Relaxed structures from a DFT study of the reaction Al-O + H2 → Al-H + H-O of one molecule with one Al-O bond in amorphous Al2O3

They can include metastable forms, forms that only their symmetry keeps from distorting, and reference structures, such as a clean host or a free molecule. Many lattices were held, and may come from another functional. Learned potentials proposed many of the starting structures, and made any amorphous part.

A cell of the film with the gas or its products, at a minimum along the reaction's path (44 Al, 2 H and 66 O atoms), relaxed in r2SCAN+rVV10:
112
Lattice="10.3617 -0.0377 0.2703 -0.0327 10.7038 -0.0019 0.276 0.0016 10.5799" pbc="T T T"
Al 4.988 2.122 0.446
Al 5.387 5.042 0.535
O 4.03 3.866 0.633
O 2.354 10.088 0.6
O 5.253 0.349 0.676
Al 1.899 7.496 0.751
O 9.901 9.742 0.76
Al 7.908 6.017 0.876
O 9.526 5.239 0.959
Al 4.569 7.942 1.016
O 6.813 4.596 1.546
O 1.99 5.859 1.458
O 4.984 6.36 1.63
Al 2.311 4.077 1.703
O 10.011 1.393 1.848
O 0.383 7.68 1.771
O 7.585 0.288 2.015
Al 0.265 5.86 2.04
O 2.459 2.146 2.067
O 5.439 2.398 2.24
O 2.973 8.286 2.22
Al 2.699 10.07 2.245
O 7.632 7.087 2.288
Al 5.912 10.479 2.288
O 5.467 8.716 2.424
Al 10.143 9.247 2.448
O 0.653 4.179 2.641
Al 0.976 1.492 2.665
O 4.08 0.268 2.924
Al 8.567 1.333 2.883
Al 6.652 3.532 2.911
O 1.085 10.399 2.919
Al 3.887 2.236 3.13
Al 5.959 6.997 3.063
O 8.331 3.05 3.206
O 3.421 4.051 3.283
O 8.995 8.864 3.739
Al 3.187 7.871 3.938
O 9.751 6.014 3.963
Al 8.305 7.195 3.984
Al 9.782 3.709 4.105
O 6.243 10.639 4.111
O 0.446 2.229 4.181
O 4.524 6.759 4.162
O 7.057 5.875 4.254
Al 3.454 5.348 4.425
O 8.877 0.645 4.509
O 2.098 6.572 4.483
O 6.075 3.518 4.633
Al 7.762 9.845 4.647
Al 4.635 -0.013 4.677
O 3.161 9.435 4.754
O 4.053 1.743 4.851
Al 0.47 6.296 5.113
O 6.974 8.225 5.093
Al 7.124 4.685 5.495
O 8.784 4.036 5.625
Al 10.193 1.037 5.659
Al 4.768 3.066 5.766
O 3.853 4.608 5.974
O 0.717 4.829 6.045
O 0.722 10.363 5.96
O 10.065 7.524 6.212
Al 2.506 10.007 6.315
H 7.67 0.503 6.41
O 4.954 10.073 6.367
O 7.835 10.252 6.431
Al 6.022 8.503 6.647
Al 0.275 8.856 6.878
O 6.239 4.957 6.974
O 2.917 0.822 7.134
O 10.499 2.166 7.054
O 5.338 2.337 7.249
Al 9.567 3.761 7.255
O 4.791 7.399 7.329
O 2.033 8.679 7.345
Al 4.517 5.649 7.399
Al 1.591 4.832 7.574
Al 4.793 0.632 7.673
H 8.608 1.116 7.813
Al 1.544 1.783 7.783
O 2.367 3.316 8.047
O 2.744 6.052 7.967
O 7.185 8.488 8.037
O 8.024 3.363 8.077
Al 6.241 3.64 8.284
Al 8.082 10.208 8.294
O 6.381 0.256 8.514
O 9.698 9.264 8.525
O 10.408 4.569 8.707
Al 2.832 7.701 8.66
O 4.697 4.517 8.832
O 4.029 10.12 8.927
O 1.208 0.882 9.297
Al 8.086 1.991 9.297
Al 7.153 7.511 9.479
Al 3.327 3.555 9.595
O 1.299 7.75 9.725
Al 2.84 0.366 9.83
O 3.856 1.84 9.822
Al 5.587 10.095 9.818
O 8.437 0.316 9.919
O 6.499 2.727 9.892
O 6.828 5.867 10.032
Al 10.078 8.482 10.104
O 9.534 2.516 10.239
O 8.715 7.409 10.294
O 3.662 7.57 10.288
Al 10.459 4.001 10.414
O 6.051 8.536 10.399
O 1.812 3.78 10.573
Al 10 0.756 10.726

A cell of the film after the reaction (44 Al, 2 H and 66 O atoms), relaxed in r2SCAN+rVV10:
112
Lattice="10.3617 -0.0377 0.2703 -0.0327 10.7038 -0.0019 0.276 0.0016 10.5799" pbc="T T T"
O 1.566 3.855 0.052
Al 4.941 2.147 0.503
O 5.291 0.366 0.592
Al 5.404 5.063 0.618
O 2.336 10.073 0.563
O 4.03 3.921 0.693
O 9.794 9.792 0.744
Al 1.924 7.55 0.762
Al 7.9 6.058 0.884
Al 4.65 7.962 0.899
O 9.554 5.368 1.025
O 2.012 5.91 1.512
O 6.842 4.597 1.578
O 5.027 6.43 1.646
O 7.552 0.498 1.846
Al 2.318 4.113 1.768
O 0.403 7.742 1.79
O 10.049 1.323 1.946
Al 0.302 5.92 2.101
O 2.425 2.167 2.168
O 2.989 8.312 2.223
Al 2.709 10.081 2.208
Al 5.935 10.565 2.232
O 5.427 2.406 2.268
O 7.618 7.118 2.282
O 5.505 8.809 2.269
Al 10.133 9.297 2.45
O 0.666 4.21 2.7
Al 0.97 1.469 2.812
O 4.087 0.283 2.895
Al 8.556 1.338 2.913
Al 6.662 3.544 2.946
O 1.12 10.373 2.945
Al 5.963 7.181 3.116
Al 3.884 2.257 3.176
O 8.337 3.059 3.247
O 3.446 4.077 3.32
O 8.969 8.855 3.723
Al 8.325 7.165 3.932
Al 3.118 7.888 3.934
O 9.768 6.028 3.99
O 6.271 10.66 4.047
Al 9.775 3.714 4.146
O 4.504 6.824 4.169
O 0.335 2.213 4.285
O 7.1 5.862 4.277
O 8.786 0.599 4.518
Al 3.476 5.377 4.454
O 2.086 6.565 4.514
Al 4.619 10.666 4.636
O 6.071 3.524 4.657
Al 7.746 9.807 4.693
O 6.752 8.209 4.844
O 3.138 9.449 4.774
O 4.089 1.724 4.875
Al 0.467 6.274 5.16
Al 7.124 4.687 5.52
O 8.772 4.027 5.691
Al 9.946 1.089 5.82
Al 4.789 3.054 5.801
O 3.83 4.584 5.991
O 0.615 10.421 5.977
O 0.703 4.809 6.088
O 10.025 7.455 6.266
Al 2.346 10.018 6.275
O 5.073 9.994 6.278
Al 5.811 8.273 6.468
O 8.288 9.562 6.454
O 0.176 2.267 6.898
H 7.981 8.656 6.852
H 8.633 1.068 6.953
O 6.197 4.899 6.988
O 2.933 0.773 7.099
Al 10.446 8.869 7.102
O 4.495 7.361 7.218
O 5.362 2.275 7.28
Al 9.573 3.771 7.308
O 1.899 8.701 7.339
Al 4.43 5.598 7.432
Al 4.895 0.528 7.559
Al 1.564 4.78 7.614
O 7.073 7.83 7.642
Al 1.605 1.78 7.785
O 2.401 3.307 8.092
O 2.677 5.987 8.07
Al 8.296 10.553 8.051
O 8.044 3.338 8.182
O 6.559 0.049 8.347
Al 6.215 3.611 8.303
Al 2.748 7.681 8.61
O 9.594 9.297 8.568
O 4.685 4.49 8.842
O 10.395 4.576 8.774
O 4.139 10.234 8.908
O 1.253 0.944 9.334
Al 7.182 7.38 9.305
O 8.704 0.731 9.558
Al 8.141 2.382 9.673
Al 3.324 3.594 9.653
O 1.273 7.776 9.749
Al 5.711 10.106 9.743
Al 2.898 0.393 9.833
O 3.816 1.897 9.949
O 6.452 2.79 9.976
O 6.83 5.807 10.046
Al 10.041 8.497 10.112
O 8.7 7.378 10.224
O 3.662 7.617 10.243
O 6.125 8.499 10.207
Al 10.524 4.158 10.515
O 9.555 2.725 10.61
Al 10.087 0.855 10.757

A cell of the film with the gas or its products, at a minimum along the reaction's path (44 Al, 2 H and 66 O atoms), relaxed in r2SCAN+rVV10:
112
Lattice="10.6139 0.2019 -0.0812 0.2051 10.4397 0.0817 -0.0817 0.0798 10.5084" pbc="T T T"
O 9.337 0.872 -0.002
O 5.59 1.759 0.223
Al 6.614 8.255 0.205
O 4.9 7.892 0.321
O 0.615 4.611 0.354
Al 4.935 3.384 0.641
Al 1.141 6.358 0.643
O 8.535 5.229 0.71
Al 9.059 7.195 0.699
Al 0.084 1.58 0.82
O 1.838 2.188 0.931
O 5.445 5.144 0.927
Al 0.573 8.981 0.944
O 6.822 9.959 0.855
Al 4.199 6.505 1.091
Al 8.559 10.399 1.207
O 9.463 8.926 1.308
H 2.867 4.63 1.383
O 9.741 3.054 1.51
O 3.548 0.172 1.58
Al 5.309 0.559 1.563
O 1.695 7.831 1.65
O 7.338 7.308 1.68
O 0.752 0.092 1.752
Al 7.051 5.215 1.752
O 10.348 6.5 1.798
Al 10.327 4.741 2.031
H 2.889 4.851 2.104
O 4.281 2.991 2.315
O 6.932 3.412 2.288
Al 2.469 2.925 2.485
O 8.491 0.928 2.557
Al 2.225 0.082 2.782
Al 8.55 2.76 2.804
O 3.745 6.64 2.84
O 1.155 3.977 3
O 5.971 0.968 3.168
Al 2.195 7.513 3.247
Al 5.681 2.707 3.408
O 9.261 4.42 3.501
O 6.878 5.662 3.497
Al 7.207 7.49 3.478
O 2.323 1.595 3.639
O 2.526 9.138 3.881
O 5.603 7.99 4.071
Al 7.703 0.558 4.165
O 1.416 6.294 4.195
O 7.688 9.161 4.166
O 8.129 2.314 4.5
Al 4.413 6.797 4.492
Al 8.231 5.29 4.613
Al 1.071 4.534 4.717
O 8.567 6.987 4.691
O 5.328 2.81 5.136
O 2.655 3.833 5.102
Al 9.056 8.55 5.326
Al 1.968 2.038 5.356
O 0.337 2.826 5.405
Al 6.085 9.136 5.388
O 4.637 10.195 5.384
O 9.355 10.47 5.407
O 4.911 5.498 5.498
O 0.24 8.334 5.537
O 3.12 7.546 5.612
Al 3.108 9.392 5.736
O 1.582 0.27 5.76
O 6.742 0.36 5.84
Al 9.256 2.839 5.767
Al 1.346 6.992 5.875
Al 5.132 1.252 6.05
Al 4.138 3.889 6.042
O 8.377 4.39 6.156
O 0.478 5.412 6.181
Al 0.301 9.982 6.24
O 3.361 1.948 6.495
O 5.891 7.894 6.653
O 8.327 8.735 6.977
Al 8.423 10.591 7.139
O 9.082 1.819 7.165
Al 5.224 6.205 7.161
O 3.298 9.505 7.606
O 4.418 4.568 7.665
O 5.161 1.199 7.822
O 1.204 7.22 7.752
O 10.479 9.993 7.828
Al 8.072 4.78 7.877
Al 0.517 5.559 7.907
O 6.891 6.042 7.879
Al 3.399 0.849 7.982
Al 7.212 7.861 8.055
O 1.778 4.553 8.521
O 4.154 6.881 8.455
O 9.597 5.405 8.554
O 7.572 0.619 8.685
Al 0.763 8.596 8.805
O 6.096 9.026 8.946
Al 8.891 1.877 8.964
Al 3.375 5.274 9.006
Al 4.307 8.612 8.96
O 2.29 1.618 9.094
O 8.081 3.498 9.123
Al 5.876 0.503 9.275
O 10.505 2.808 9.571
O 4.25 10.338 9.707
Al 1.729 3.22 9.771
O 7.921 7.691 9.782
O 3.492 3.823 10.138
Al 9.499 4.324 10.055
O 0.069 7.58 10.137
O 1.587 9.609 10.08
Al 2.58 0.47 10.472
O 2.741 6.261 10.517

A cell of the film with the gas or its products, at a minimum along the reaction's path (44 Al, 2 H and 66 O atoms), relaxed in r2SCAN+rVV10:
112
Lattice="10.6139 0.2019 -0.0812 0.2051 10.4397 0.0817 -0.0817 0.0798 10.5084" pbc="T T T"
O 9.338 0.887 0.01
O 2.906 6.061 0.06
O 5.537 1.768 0.242
Al 6.609 8.257 0.188
H 2.828 5.104 0.34
O 4.886 7.876 0.281
O 0.583 4.656 0.381
Al 4.929 3.394 0.668
O 8.508 5.263 0.687
Al 9.046 7.199 0.7
Al 0.077 1.593 0.848
O 6.794 9.975 0.814
O 1.84 2.182 0.922
O 5.478 5.134 0.908
Al 1.124 6.389 0.866
Al 0.52 9.051 0.945
Al 4.318 6.508 1.162
Al 8.527 10.423 1.198
O 9.418 8.949 1.294
O 9.722 3.09 1.494
O 3.516 0.138 1.578
Al 5.27 0.533 1.551
O 1.729 8.002 1.609
O 7.291 7.327 1.674
O 0.71 0.124 1.804
Al 7.072 5.212 1.755
O 10.247 6.541 1.9
Al 10.379 4.756 2.074
H 1.981 5.748 2.092
O 4.223 3.111 2.33
O 6.92 3.41 2.291
O 8.46 0.947 2.547
Al 2.452 2.841 2.517
Al 8.548 2.772 2.811
O 3.885 6.657 2.859
Al 2.414 10.381 2.888
O 1.169 3.89 3.039
O 5.921 0.975 3.14
Al 2.19 7.285 3.098
Al 5.65 2.709 3.388
O 9.288 4.401 3.523
O 6.92 5.659 3.489
Al 7.227 7.488 3.482
O 2.358 1.491 3.645
O 2.549 8.972 3.888
O 5.649 7.989 4.12
Al 7.735 0.554 4.177
O 7.728 9.164 4.151
O 1.498 6.238 4.288
O 8.158 2.303 4.508
Al 4.412 6.841 4.537
Al 8.255 5.283 4.623
O 8.571 6.979 4.713
Al 1.113 4.494 4.763
O 5.354 2.786 5.126
O 2.688 3.769 5.105
Al 9.076 8.538 5.324
Al 1.995 1.979 5.354
O 0.371 2.79 5.437
Al 6.123 9.132 5.416
O 4.657 10.163 5.395
O 9.384 10.46 5.413
O 4.938 5.495 5.482
O 0.249 8.292 5.572
O 3.173 7.509 5.738
Al 3.127 9.341 5.725
O 1.6 0.213 5.754
O 6.765 0.353 5.839
Al 9.281 2.828 5.776
Al 1.388 6.976 5.917
Al 4.188 3.878 5.992
Al 5.143 1.229 6.05
O 8.396 4.377 6.165
O 0.514 5.383 6.232
Al 0.319 9.941 6.252
O 3.383 1.893 6.489
O 5.899 7.885 6.679
O 8.321 8.726 6.966
Al 5.263 6.199 7.136
O 9.088 1.818 7.179
Al 8.461 10.576 7.157
O 4.494 4.504 7.629
O 3.316 9.486 7.61
O 5.181 1.181 7.829
O 1.206 7.219 7.808
O 10.437 9.97 7.832
Al 8.089 4.763 7.887
O 6.909 6.029 7.881
Al 3.42 0.822 7.981
Al 0.521 5.561 7.953
Al 7.228 7.849 8.057
O 4.161 6.831 8.445
O 1.804 4.548 8.535
O 9.6 5.395 8.575
O 7.584 0.605 8.7
Al 0.71 8.581 8.845
Al 3.444 5.203 8.879
Al 4.319 8.595 8.922
O 6.098 9.016 8.937
Al 8.892 1.881 8.973
O 2.326 1.627 9.085
O 8.082 3.491 9.144
Al 5.883 0.48 9.282
O 10.514 2.816 9.579
O 4.245 10.318 9.71
Al 1.706 3.186 9.757
O 7.925 7.702 9.775
Al 9.492 4.332 10.095
O 1.511 9.678 10.063
O 3.469 3.86 10.172
O 0.074 7.555 10.203
Al 2.569 0.465 10.466

A cell of the film after the reaction (44 Al, 2 H and 66 O atoms), relaxed in r2SCAN+rVV10:
112
Lattice="10.6139 0.2019 -0.0812 0.2051 10.4397 0.0817 -0.0817 0.0798 10.5084" pbc="T T T"
O 9.332 0.85 0.017
O 5.554 1.762 0.246
Al 6.562 8.18 0.243
O 0.597 4.58 0.334
O 4.84 7.747 0.305
Al 4.902 3.4 0.658
O 8.545 5.21 0.744
Al 9.095 7.179 0.718
Al 0.086 1.566 0.831
Al 1.202 6.235 0.82
O 5.434 5.131 0.939
O 6.803 9.925 0.855
O 1.817 2.231 0.97
Al 0.598 8.918 0.978
Al 4.055 6.373 1.175
Al 8.556 10.365 1.22
O 9.483 8.909 1.357
O 9.735 3.026 1.535
O 3.547 0.162 1.583
Al 5.307 0.538 1.564
H 2.633 5.359 1.609
O 0.793 0.07 1.714
O 7.339 7.289 1.706
O 1.766 7.799 1.667
Al 7.035 5.225 1.774
O 10.351 6.468 1.865
Al 10.289 4.711 2.058
O 4.236 3.094 2.333
O 6.919 3.413 2.309
Al 2.448 2.99 2.491
O 8.469 0.914 2.56
Al 2.233 0.116 2.791
Al 8.528 2.745 2.818
O 3.85 6.762 2.928
O 1.152 4.024 3.011
O 5.94 0.978 3.163
Al 2.268 7.524 3.284
Al 5.648 2.715 3.394
O 9.244 4.392 3.523
O 6.888 5.668 3.526
Al 7.239 7.494 3.504
O 2.32 1.632 3.644
O 2.513 9.18 3.904
O 5.673 8.018 4.144
Al 7.728 0.55 4.184
O 1.451 6.328 4.229
O 7.749 9.166 4.173
O 8.15 2.291 4.518
Al 8.237 5.285 4.63
Al 4.465 6.849 4.555
Al 1.097 4.574 4.724
O 8.597 6.979 4.718
O 5.345 2.803 5.133
O 2.668 3.851 5.119
Al 9.087 8.548 5.343
Al 1.977 2.064 5.372
O 0.351 2.851 5.425
Al 6.119 9.152 5.445
O 4.66 10.206 5.4
O 9.378 10.471 5.439
O 4.934 5.506 5.513
O 3.14 7.584 5.64
O 0.267 8.347 5.598
Al 3.115 9.426 5.735
O 1.588 0.301 5.802
Al 9.272 2.835 5.775
O 6.761 0.358 5.861
Al 1.374 7.008 5.907
Al 4.172 3.884 6.015
Al 5.147 1.257 6.069
O 8.378 4.375 6.167
O 0.49 5.436 6.193
Al 0.315 9.998 6.29
O 3.378 1.961 6.512
O 5.904 7.898 6.702
O 8.337 8.725 6.992
O 9.093 1.821 7.184
Al 5.291 6.184 7.156
Al 8.444 10.586 7.161
O 4.527 4.495 7.646
O 3.332 9.515 7.597
O 5.171 1.181 7.846
O 1.204 7.202 7.815
Al 8.085 4.75 7.886
Al 0.529 5.52 7.921
O 6.928 6.034 7.895
O 10.44 9.988 7.87
Al 3.407 0.855 7.999
Al 7.251 7.847 8.094
O 4.15 6.837 8.382
O 1.797 4.466 8.454
O 9.606 5.377 8.558
O 7.575 0.606 8.7
Al 3.418 5.155 8.875
Al 0.652 8.548 8.855
Al 4.359 8.598 8.883
Al 8.895 1.862 8.986
O 6.118 8.993 8.977
O 8.077 3.482 9.143
O 2.313 1.594 9.155
Al 5.883 0.476 9.303
O 10.499 2.779 9.583
H 2.608 7.164 9.6
O 4.268 10.285 9.717
Al 1.713 3.218 9.816
O 7.922 7.671 9.821
Al 9.492 4.309 10.067
O 10.676 7.717 10.146
O 1.595 9.519 10.07
O 3.47 3.888 10.151
O 2.63 6.399 10.195
Al 2.585 0.379 10.473

A cell of the film with the gas or its products, at a minimum along the reaction's path (44 Al, 2 H and 66 O atoms), relaxed in r2SCAN+rVV10:
112
Lattice="10.6139 0.2019 -0.0812 0.2051 10.4397 0.0817 -0.0817 0.0798 10.5084" pbc="T T T"
Al 2.66 0.416 0.013
O 9.318 0.918 0.064
O 2.851 6.094 0.147
Al 6.627 8.264 0.243
O 5.597 1.784 0.285
O 0.618 4.615 0.398
O 4.909 7.89 0.381
Al 4.935 3.411 0.671
Al 1.167 6.349 0.713
Al 9.081 7.226 0.729
O 8.565 5.22 0.766
Al 0.089 1.591 0.877
O 5.491 5.151 0.939
O 6.833 9.98 0.881
O 1.851 2.181 0.971
Al 0.592 8.988 0.988
Al 4.23 6.487 1.165
O 9.479 8.959 1.333
Al 8.563 10.426 1.273
O 3.556 0.188 1.625
Al 5.316 0.553 1.592
O 9.802 3.048 1.634
O 7.377 7.37 1.7
O 1.721 7.847 1.682
O 0.758 0.099 1.799
Al 7.083 5.21 1.78
O 10.356 6.524 1.839
Al 10.355 4.764 2.068
O 4.253 3.134 2.346
O 6.951 3.428 2.382
Al 2.481 2.94 2.506
O 8.48 0.949 2.632
Al 2.235 0.087 2.824
Al 8.578 2.782 2.896
O 1.292 4.126 2.949
O 3.741 6.607 2.892
O 5.941 0.995 3.195
Al 2.205 7.517 3.276
Al 5.638 2.724 3.428
O 6.955 5.725 3.476
Al 7.237 7.519 3.504
O 9.333 4.452 3.573
O 2.34 1.613 3.661
O 2.547 9.141 3.918
O 5.62 7.988 4.116
Al 7.715 0.588 4.242
O 1.398 6.343 4.243
O 7.693 9.187 4.217
Al 4.399 6.825 4.534
O 8.165 2.348 4.598
Al 1.102 4.572 4.724
Al 8.267 5.296 4.683
O 8.561 7.007 4.773
O 2.656 3.832 5.132
O 5.251 2.779 5.155
H 6.457 4.724 5.223
Al 1.991 2.047 5.379
O 0.378 2.825 5.374
H 6.891 4.137 5.41
Al 9.062 8.569 5.384
Al 6.094 9.138 5.434
O 4.644 10.196 5.431
O 9.363 10.485 5.465
O 4.833 5.517 5.553
O 0.243 8.35 5.601
O 3.126 7.571 5.669
O 1.591 0.279 5.792
Al 9.343 2.85 5.839
Al 3.113 9.403 5.787
O 6.746 0.384 5.889
Al 1.363 7.014 5.926
Al 5.124 1.248 6.1
Al 4.095 3.875 6.112
O 0.567 5.414 6.237
O 8.67 4.45 6.266
Al 0.311 9.997 6.298
O 3.349 1.962 6.557
O 5.871 7.904 6.708
O 8.314 8.76 7.024
O 9.132 1.821 7.225
Al 5.206 6.215 7.218
Al 8.44 10.61 7.197
O 4.43 4.571 7.72
O 3.303 9.518 7.66
O 1.228 7.245 7.806
O 5.158 1.21 7.872
Al 8.15 4.831 7.918
O 6.911 6.04 7.863
O 10.477 9.996 7.882
Al 3.395 0.86 8.039
Al 0.551 5.584 7.955
Al 7.209 7.867 8.091
O 4.15 6.881 8.534
O 1.793 4.567 8.583
O 9.636 5.483 8.637
O 7.575 0.655 8.728
Al 0.771 8.607 8.858
Al 8.899 1.907 9.019
Al 4.31 8.624 9.021
O 6.098 9.036 8.995
O 2.276 1.625 9.136
Al 3.39 5.262 9.083
O 8.114 3.541 9.15
Al 5.883 0.516 9.324
O 10.508 2.825 9.634
Al 1.734 3.233 9.829
O 7.926 7.685 9.805
O 4.256 10.355 9.764
Al 9.528 4.362 10.086
O 1.597 9.625 10.125
O 3.499 3.797 10.171
O 0.095 7.583 10.192

A cell of the film with the gas or its products, at a minimum along the reaction's path (44 Al, 2 H and 66 O atoms), relaxed in r2SCAN+rVV10:
112
Lattice="10.6139 0.2019 -0.0812 0.2051 10.4397 0.0817 -0.0817 0.0798 10.5084" pbc="T T T"
Al 2.642 0.396 -0.015
O 9.306 0.861 0.035
O 2.831 6.051 0.146
Al 6.604 8.238 0.235
O 5.584 1.75 0.26
O 0.596 4.572 0.353
O 4.887 7.861 0.37
Al 4.922 3.379 0.653
O 8.548 5.194 0.716
Al 1.15 6.312 0.693
Al 9.072 7.183 0.708
Al 0.07 1.544 0.848
O 1.835 2.134 0.94
O 5.472 5.12 0.924
O 6.814 9.941 0.896
Al 0.575 8.955 0.974
Al 4.214 6.456 1.154
O 9.465 8.909 1.335
Al 8.55 10.377 1.251
O 3.543 0.171 1.606
Al 5.306 0.542 1.589
O 9.791 3.011 1.599
Al 7.075 5.178 1.746
O 7.342 7.299 1.676
O 1.705 7.814 1.665
O 0.74 0.063 1.787
O 10.35 6.471 1.81
Al 10.366 4.712 2.035
O 4.259 3.099 2.34
O 6.956 3.391 2.32
Al 2.485 2.9 2.472
O 8.47 0.907 2.6
Al 2.221 0.064 2.806
Al 8.569 2.74 2.858
O 1.305 4.093 2.917
O 3.732 6.582 2.883
O 5.932 0.992 3.194
Al 2.194 7.492 3.26
Al 5.668 2.736 3.432
O 6.976 5.636 3.471
Al 7.242 7.476 3.466
O 2.32 1.592 3.645
O 9.37 4.402 3.559
O 2.542 9.118 3.899
O 5.637 7.892 4.149
Al 7.674 0.556 4.202
O 1.396 6.309 4.227
O 7.649 9.161 4.191
O 8.125 2.307 4.543
Al 4.368 6.77 4.537
O 8.728 7.028 4.54
Al 8.33 5.326 4.632
Al 1.072 4.54 4.695
O 2.627 3.816 5.149
O 5.318 2.81 5.169
Al 9.081 8.563 5.303
Al 1.968 2.035 5.367
O 0.338 2.8 5.373
Al 6.087 9.091 5.441
O 4.644 10.164 5.409
O 9.351 10.452 5.424
H 6.664 5.824 5.509
O 4.815 5.476 5.569
O 0.261 8.351 5.576
O 3.106 7.542 5.656
O 1.583 0.268 5.783
Al 9.274 2.823 5.794
H 7.153 6.28 5.849
Al 3.102 9.38 5.764
O 6.741 0.345 5.876
Al 1.336 6.987 5.905
Al 5.134 1.234 6.068
Al 4.098 3.848 6.106
O 8.46 4.385 6.19
O 0.48 5.394 6.193
Al 0.298 9.991 6.278
O 3.363 1.937 6.512
O 5.832 7.882 6.745
O 8.291 8.681 6.953
O 9.102 1.787 7.186
Al 5.161 6.186 7.25
Al 8.429 10.555 7.164
O 3.287 9.495 7.634
O 4.4 4.539 7.732
O 5.151 1.183 7.846
O 1.184 7.205 7.781
Al 8.059 4.768 7.896
Al 0.508 5.541 7.918
O 10.43 9.96 7.855
Al 3.388 0.836 8.004
O 6.847 6.014 7.979
Al 7.194 7.845 8.101
O 4.085 6.86 8.533
O 1.761 4.538 8.553
O 9.583 5.406 8.566
O 7.563 0.594 8.7
Al 0.736 8.574 8.834
Al 8.881 1.853 8.986
Al 4.286 8.602 9
O 6.078 9.013 8.996
O 2.26 1.6 9.095
O 8.076 3.478 9.129
Al 3.352 5.229 9.081
Al 5.865 0.49 9.3
O 10.483 2.778 9.602
O 4.233 10.332 9.738
Al 1.705 3.199 9.8
O 7.928 7.698 9.801
Al 9.497 4.317 10.045
O 1.565 9.602 10.1
O 3.467 3.761 10.17
O 0.077 7.545 10.172

A cell of the film after the reaction (44 Al, 2 H and 66 O atoms), relaxed in r2SCAN+rVV10:
112
Lattice="10.6139 0.2019 -0.0812 0.2051 10.4397 0.0817 -0.0817 0.0798 10.5084" pbc="T T T"
Al 2.66 0.428 0.001
O 9.281 0.952 0.113
O 2.877 6.038 0.099
O 5.638 1.747 0.263
O 0.633 4.591 0.349
Al 6.64 8.255 0.303
O 4.923 7.887 0.374
Al 4.967 3.393 0.6
Al 1.213 6.333 0.675
Al 9.121 7.196 0.745
O 8.619 5.177 0.786
Al 0.098 1.582 0.879
O 1.887 2.149 0.887
O 5.524 5.124 0.95
Al 0.638 8.958 0.968
O 6.838 9.928 1.007
Al 4.254 6.465 1.11
O 9.524 8.92 1.317
Al 8.572 10.357 1.267
O 3.573 0.19 1.631
Al 5.336 0.577 1.636
O 7.396 7.281 1.747
O 1.762 7.825 1.669
O 0.792 0.08 1.779
O 9.893 3.013 1.783
Al 7.125 5.205 1.79
O 10.419 6.502 1.802
Al 10.469 4.746 2.056
O 4.285 3.041 2.265
O 7.002 3.41 2.328
Al 2.517 2.835 2.44
O 8.503 0.832 2.644
Al 8.535 2.603 2.8
O 3.835 6.698 2.81
O 1.465 4.133 2.864
Al 2.463 10.468 2.921
O 5.977 1.056 3.222
Al 2.297 7.475 3.253
Al 5.667 2.816 3.465
O 7.124 5.605 3.547
Al 7.299 7.467 3.556
O 2.318 1.577 3.651
H 3.553 4.734 3.836
O 9.752 4.654 3.759
O 2.58 9.085 3.943
O 1.48 6.298 4.22
O 5.69 7.901 4.151
O 7.704 9.178 4.243
Al 7.689 0.568 4.251
O 4.348 4.836 4.385
O 8.133 2.359 4.508
Al 4.552 6.616 4.507
Al 0.895 4.528 4.651
Al 8.462 5.34 4.705
O 8.605 7.049 4.819
O 5.354 2.756 5.213
O 2.37 3.74 5.279
Al 1.893 1.977 5.388
O 0.233 2.621 5.398
Al 9.102 8.598 5.422
Al 6.122 9.118 5.422
O 4.678 10.168 5.391
O 9.385 10.497 5.486
O 0.29 8.34 5.593
H 5.638 6.007 5.661
O 3.269 7.426 5.674
O 1.655 0.203 5.792
Al 9.209 2.799 5.839
Al 3.184 9.31 5.775
O 6.777 0.368 5.908
Al 3.981 3.747 5.949
Al 1.395 6.961 5.882
Al 5.154 1.215 6.091
O 8.396 4.387 6.214
O 0.416 5.434 6.181
Al 0.35 9.988 6.289
O 3.369 1.918 6.49
O 5.918 8.072 6.825
O 8.393 8.761 7.083
Al 5.242 6.389 7.191
Al 8.444 10.605 7.226
O 9.031 1.833 7.263
O 4.303 4.789 7.346
O 3.343 9.472 7.65
O 1.272 7.208 7.767
O 5.155 1.202 7.862
Al 8.052 4.834 7.904
Al 0.517 5.575 7.897
O 10.547 10.014 7.881
Al 3.391 0.83 7.995
O 6.885 6.11 7.955
Al 7.254 7.923 8.159
O 1.768 4.558 8.523
O 9.595 5.459 8.561
O 4.187 6.905 8.559
O 7.57 0.626 8.775
Al 0.831 8.591 8.823
Al 3.381 5.287 8.947
O 2.254 1.607 9.07
Al 8.841 1.92 9.053
Al 4.351 8.636 9.054
O 6.139 9.068 9.087
O 8.067 3.563 9.164
Al 5.864 0.525 9.324
O 10.47 2.821 9.647
Al 1.749 3.221 9.754
O 4.247 10.369 9.754
O 7.956 7.696 9.866
O 3.607 3.782 9.978
Al 9.531 4.391 10.028
O 1.628 9.611 10.111
O 0.146 7.561 10.152
